Relaxed structures from a DFT study of these cases:
- solid HgI2; molecular crystal, 2 formula units per primitive cell
- gaseous HgI2; 2 formula units per primitive cell

They can include metastable forms, forms that only their symmetry keeps from distorting, and reference structures, such as a clean host or a free molecule. Many lattices were held, and may come from another functional.

The crystal (HgI2), relaxed in rev-vdW-DF2 with the lattice free:
{"group": "Cmc2_1", "cell": {"a": 4.597, "b": 7.454, "c": 13.668}, "sites": [["Hg", "4a", 0, 0.3482, 0.0038], ["I", "4a", 0, 0.0844, 0.1395], ["I", "4a", 0, 0.3878, 0.3685]]}

A free molecule (1 Hg and 2 I atoms), relaxed in rev-vdW-DF2:
3
pbc="F F F"
I -1.51 1.456 -1.537
I 1.51 -1.455 1.537
Hg 0 0 0
